Relaxed structures from a DFT study of these cases:
- TaCl5 adsorbed on a full inhibitor layer of aniline (bound by aniline → C6H6N* + ½ H2; 5.4 per nm²) on bare Cu(111)
- the reaction TaCl5 → TaCl4* + Cl* at a full inhibitor layer of aniline (bound by aniline → C6H6N* + ½ H2; 5.4 per nm²) on bare Cu(111)
- the reaction [C6H6N]* + TaCl5 → Cl* + [C6H6N]TaCl4 at a full inhibitor layer of aniline (bound by aniline → C6H6N* + ½ H2; 5.4 per nm²) on bare Cu(111)
- TaCl5 adsorbed on a full inhibitor layer of aniline (bound by aniline → C6H6N* + ½ H2; 5.4 per nm²), less one molecule per cell, on bare Cu(111)
- the reaction TaCl5 → TaCl4* + Cl* at a full inhibitor layer of aniline (bound by aniline → C6H6N* + ½ H2; 5.4 per nm²), less one molecule per cell, on bare Cu(111)
- the reaction [C6H6N]* + TaCl5 → Cl* + [C6H6N]TaCl4 at a full inhibitor layer of aniline (bound by aniline → C6H6N* + ½ H2; 5.4 per nm²), less one molecule per cell, on bare Cu(111)

They can include metastable forms and reference structures, such as a clean host or a free molecule. Learned potentials proposed many of the starting structures, and made any amorphous part.

A slab (C36ClCu108H36N6), relaxed in r2SCAN+rVV10 with the first 54 atoms held:
187
Lattice="13.0813 0 0 -6.5407 11.3288 0 0 0 30" pbc="T T F"
Cu 2.907 0 6
Cu 7.267 0 6
Cu 11.628 0 6
Cu 0.727 1.259 6
Cu 5.087 1.259 6
Cu 9.448 1.259 6
Cu -1.454 2.518 6
Cu 2.907 2.518 6
Cu 7.267 2.518 6
Cu 0.727 3.776 6
Cu 5.087 3.776 6
Cu 9.448 3.776 6
Cu -1.454 5.035 6
Cu 2.907 5.035 6
Cu 7.267 5.035 6
Cu -3.634 6.294 6
Cu 0.727 6.294 6
Cu 5.087 6.294 6
Cu -1.454 7.553 6
Cu 2.907 7.553 6
Cu 7.267 7.553 6
Cu -3.634 8.811 6
Cu 0.727 8.811 6
Cu 5.087 8.811 6
Cu -5.814 10.07 6
Cu -1.453 10.07 6
Cu 2.907 10.07 6
Cu 1.454 0 8.056
Cu 5.814 0 8.056
Cu 10.174 0 8.056
Cu -0.727 1.259 8.056
Cu 3.634 1.259 8.056
Cu 7.994 1.259 8.056
Cu 1.454 2.518 8.056
Cu 5.814 2.518 8.056
Cu 10.174 2.518 8.056
Cu -0.727 3.776 8.056
Cu 3.634 3.776 8.056
Cu 7.994 3.776 8.056
Cu -2.907 5.035 8.056
Cu 1.454 5.035 8.056
Cu 5.814 5.035 8.056
Cu -0.727 6.294 8.056
Cu 3.634 6.294 8.056
Cu 7.994 6.294 8.056
Cu -2.907 7.553 8.056
Cu 1.454 7.553 8.056
Cu 5.814 7.553 8.056
Cu -5.087 8.811 8.056
Cu -0.727 8.811 8.056
Cu 3.634 8.811 8.056
Cu -2.907 10.07 8.056
Cu 1.454 10.07 8.056
Cu 5.814 10.07 8.056
Cu 10.884 1.221 10.081
Cu 2.157 1.259 10.065
Cu -0.007 2.497 10.075
Cu 4.381 2.51 10.091
Cu 8.669 2.512 10.116
Cu 2.185 3.79 10.096
Cu 6.541 3.782 10.144
Cu 10.884 3.758 10.054
Cu 8.718 5.022 10.108
Cu 0.012 5.053 10.078
Cu -2.211 6.281 10.105
Cu 6.543 6.266 10.075
Cu -4.333 7.543 10.118
Cu 4.357 7.541 10.083
Cu -2.181 8.792 10.095
Cu 2.171 8.78 10.118
Cu 6.516 8.813 10.103
Cu -4.379 10.039 10.088
Cu 4.371 10.05 10.107
Cu -2.172 11.302 10.085
Cu 2.13 11.31 10.074
Cu 6.534 11.317 10.091
Cu 6.546 1.228 10.16
Cu 4.328 5 10.158
Cu 2.195 6.304 10.161
Cu 0.031 7.543 10.157
Cu -0.027 10.043 10.164
Cu 2.852 0.044 12.008
Cu 11.608 2.489 12.05
Cu -1.447 4.988 12.045
Cu 7.263 7.586 12.031
Cu 2.919 10.12 12.026
Cu 5.034 1.189 12.112
Cu 9.413 1.246 12.077
Cu 0.717 1.267 12.146
Cu 2.898 2.505 12.068
Cu 0.685 3.723 12.054
Cu 9.469 3.696 12.098
Cu 5.127 6.265 12.066
Cu -1.436 7.478 12.084
Cu 7.259 10.058 12.146
Cu 11.595 0.01 12.158
Cu 7.232 2.484 12.247
Cu 5.07 3.806 12.206
Cu 7.324 5.082 12.179
Cu -3.593 6.272 12.236
Cu 0.71 6.254 12.243
Cu 3.001 7.586 12.198
Cu -3.669 8.802 12.198
Cu 0.767 8.791 12.246
Cu 5.133 8.778 12.208
Cu -1.542 10.009 12.184
Cu 2.852 5.007 12.267
Cu 0.704 11.297 12.281
N 6.019 3.116 13.777
N 8.384 5.784 13.813
N 4.1 8.127 13.831
N -2.686 9.612 13.799
H 10.48 4.084 13.875
N 1.752 5.738 13.864
N 0.669 10.078 13.855
Cl -0.001 0.004 14.095
H 0.633 3.262 14.087
H -3.144 10.454 14.146
H 3.389 2.822 14.207
H 7.851 6.546 14.23
H 2.219 6.592 14.165
H -0.969 7.564 14.158
H 3.803 9.042 14.172
H -0.286 9.896 14.166
H 9.423 0.224 14.307
H 6.663 3.711 14.298
H 4.196 5.448 14.303
C 5.404 2.228 14.69
C 9.752 3.954 14.686
C 4.006 2.119 14.772
C 8.71 4.877 14.824
C -2.691 8.676 14.847
C -1.772 7.622 14.901
C 0.771 3.803 15.029
C 1.353 5.075 15.032
C 4.627 7.456 14.958
C 1.47 10.084 15.009
C 4.561 6.066 15.117
C 2.607 10.894 15.131
H 7.258 1.545 15.524
H 10.823 2.303 15.501
C 6.178 1.47 15.579
H 2.322 1.207 15.733
C 3.404 1.254 15.685
C 10.005 2.996 15.658
H -4.396 9.554 15.821
C -1.797 6.697 15.938
C -3.648 8.767 15.871
H 5.306 9.268 15.886
C 7.982 4.853 16.021
H -1.078 5.887 15.95
C 5.163 8.204 16.021
H 0.225 8.67 16.047
C 1.101 9.305 16.119
H -0.04 2.186 16.162
C 0.39 3.181 16.209
H 7.214 5.597 16.174
C 4.835 5.472 16.342
C 1.551 5.692 16.28
H 2.011 6.674 16.313
C 3.327 10.937 16.319
H 10.742 0.247 16.382
H 4.71 4.4 16.446
C 5.576 0.636 16.507
C 4.188 0.512 16.557
C 9.249 2.957 16.821
C -3.65 7.861 16.92
C 8.246 3.908 16.999
C -2.721 6.824 16.966
H 6.197 0.064 17.185
C 5.446 7.606 17.239
C 1.818 9.362 17.303
H -2.813 11.177 17.278
C 0.576 3.81 17.435
C 5.242 6.242 17.426
C 2.934 10.185 17.418
C 1.167 5.07 17.456
H 9.439 2.206 17.578
H -4.401 7.951 17.697
H -2.736 6.103 17.774
H 7.654 3.913 17.908
H 5.813 8.218 18.056
H 1.499 8.755 18.144
H 3.497 10.225 18.342
H 0.277 3.322 18.354
H 1.334 5.577 18.4
H 5.428 5.781 18.388

A molecule (C6Cl4H6NTa), relaxed in r2SCAN+rVV10:
18
C6Cl4H6NTa
N -0.243 1.308 0.403
C -0.033 -0.082 0.354
C -0.483 -0.845 -0.724
C -0.265 -2.214 -0.739
C 0.388 -2.839 0.317
C 0.82 -2.082 1.399
C 0.612 -0.712 1.423
H -0.304 1.631 1.364
H -1.017 -0.367 -1.535
H -0.62 -2.798 -1.579
H 0.552 -3.909 0.3
H 1.326 -2.558 2.23
H 0.96 -0.119 2.261
Ta -0.324 2.803 -0.853
Cl 0.967 1.592 -2.344
Cl 1.294 4.425 -0.726
Cl -2.083 2.79 -2.312
Cl -1.547 3.973 0.761
